Relaxed structures: P63/mmc Zr(0001) on P-3m1 BaMg2Bi2(0001)

9 cells of Zr(0001) on 4 of BaMg2Bi2(0001), with [2-1-10] along [11-20]; the film is strained by +0.1% and +0.1% in the plane and +0.0% along its normal. The learned potential PET-MAD placed the film on the substrate, for up to three pairs of terminations. DFT then relaxed up to 6 Å on each side of the interface, with the rest of the substrate held and the rest of the film rigid, and the same atoms of each slab alone.

The interface (Ba12Bi24Mg24Zr45), relaxed in r2SCAN+rVV10:
105
Lattice="9.721 0 0 -4.8605 8.4186 0 0 0 48" pbc="T T F"
Mg 2.427 1.406 6.554
Mg 7.288 1.406 6.554
Mg -0.003 5.615 6.554
Mg 4.857 5.615 6.554
Bi -0.001 2.807 7.106
Bi 4.86 2.807 7.106
Bi -2.431 7.017 7.106
Bi 2.43 7.017 7.106
Ba 0.003 0.004 9.407
Ba 4.863 0.004 9.407
Ba -2.428 4.213 9.407
Ba 2.433 4.213 9.407
Bi 2.43 1.403 11.61
Bi 7.291 1.403 11.61
Bi 0 5.612 11.61
Bi 4.861 5.612 11.61
Mg 0 2.806 12.542
Mg 4.86 2.806 12.542
Mg -2.43 7.016 12.542
Mg 2.43 7.016 12.542
Mg 2.43 1.403 14.556
Mg 7.291 1.403 14.556
Mg 0 5.612 14.556
Mg 4.861 5.612 14.556
Bi 0 2.806 15.488
Bi 4.86 2.806 15.488
Bi -2.43 7.016 15.488
Bi 2.43 7.016 15.488
Ba 0 0 17.673
Ba 4.861 0 17.673
Ba -2.43 4.209 17.673
Ba 2.43 4.209 17.673
Bi 2.43 1.403 19.858
Bi 7.291 1.403 19.858
Bi 0 5.612 19.858
Bi 4.861 5.612 19.858
Mg 0 2.806 20.79
Mg 4.86 2.806 20.79
Mg -2.43 7.016 20.79
Mg 2.43 7.016 20.79
Mg 2.43 1.403 22.804
Mg 7.291 1.403 22.804
Mg 0 5.612 22.804
Mg 4.861 5.612 22.804
Bi 0 2.806 23.736
Bi 4.86 2.806 23.736
Bi -2.43 7.016 23.736
Bi 2.43 7.016 23.736
Ba 4.859 0.095 25.848
Ba 4.856 8.385 25.908
Ba 2.505 4.167 25.958
Ba 7.211 4.171 25.969
Bi 0.006 5.745 27.639
Bi 2.166 1.387 28.36
Bi 7.54 1.397 28.389
Mg 0.006 3.223 28.808
Bi 4.886 5.36 28.839
Mg -2.29 6.969 28.823
Mg 2.315 6.95 28.816
Mg 4.837 2.187 28.905
Zr 0.036 0.369 30.944
Zr 0.016 5.954 30.91
Zr 3.35 0.382 31.278
Zr 6.408 0.364 31.265
Zr -1.633 3.215 31.349
Zr 1.698 3.216 31.332
Zr -3.093 5.97 31.49
Zr 3.144 5.974 31.49
Zr 4.899 3.312 31.558
Zr 1.585 1.281 33.659
Zr 8.159 1.258 33.667
Zr 0.019 4.201 33.733
Zr 4.876 7.004 33.721
Zr -1.527 6.976 33.829
Zr 1.545 6.963 33.827
Zr 4.871 1.353 33.86
Zr 3.231 4.118 33.921
Zr 6.533 4.13 33.928
Zr 0.033 0.401 36.385
Zr 3.273 0.401 36.385
Zr 6.514 0.401 36.385
Zr -1.587 3.207 36.385
Zr 1.653 3.207 36.385
Zr 4.893 3.207 36.385
Zr -3.207 6.013 36.385
Zr 0.033 6.013 36.385
Zr 3.273 6.013 36.385
Zr 1.654 1.334 38.992
Zr 4.894 1.334 38.992
Zr 8.135 1.334 38.992
Zr 0.034 4.14 38.992
Zr 3.274 4.14 38.992
Zr 6.514 4.14 38.992
Zr -1.586 6.947 38.992
Zr 1.654 6.947 38.992
Zr 4.894 6.947 38.992
Zr 0.022 0.401 41.417
Zr 3.262 0.401 41.417
Zr 6.502 0.401 41.417
Zr -1.599 3.207 41.417
Zr 1.642 3.207 41.417
Zr 4.882 3.207 41.417
Zr -3.219 6.013 41.417
Zr 0.022 6.013 41.417
Zr 3.262 6.013 41.417

The strained slab of P63/mmc Zr(0001) alone (Zr45), relaxed in r2SCAN+rVV10:
45
Lattice="9.721 0 0 -4.8605 8.4186 0 0 0 24" pbc="T T F"
Zr 0.005 0.425 6.968
Zr 3.245 0.423 6.972
Zr 6.488 0.424 6.972
Zr -1.616 3.228 6.971
Zr 1.627 3.229 6.972
Zr 4.865 3.23 6.965
Zr -3.234 6.035 6.972
Zr 0.005 6.037 6.967
Zr 3.246 6.035 6.972
Zr 1.633 1.354 9.379
Zr 4.875 1.356 9.377
Zr 8.118 1.354 9.381
Zr 0.014 4.163 9.375
Zr 3.257 4.16 9.38
Zr 6.494 4.16 9.378
Zr -1.604 6.966 9.38
Zr 1.633 6.966 9.379
Zr 4.875 6.97 9.377
Zr 0.032 0.407 12.001
Zr 3.273 0.407 12.001
Zr 6.513 0.407 12.001
Zr -1.588 3.214 12.001
Zr 1.653 3.214 12.001
Zr 4.893 3.214 12.001
Zr -3.208 6.02 12.001
Zr 0.032 6.02 12.001
Zr 3.273 6.02 12.001
Zr 1.654 1.341 14.607
Zr 4.894 1.341 14.607
Zr 8.134 1.341 14.607
Zr 0.033 4.147 14.607
Zr 3.274 4.147 14.607
Zr 6.514 4.147 14.607
Zr -1.587 6.953 14.607
Zr 1.653 6.953 14.607
Zr 4.894 6.953 14.607
Zr 0.021 0.407 17.032
Zr 3.261 0.407 17.032
Zr 6.502 0.407 17.032
Zr -1.599 3.213 17.032
Zr 1.641 3.213 17.032
Zr 4.882 3.213 17.032
Zr -3.219 6.02 17.032
Zr 0.021 6.02 17.032
Zr 3.261 6.02 17.032
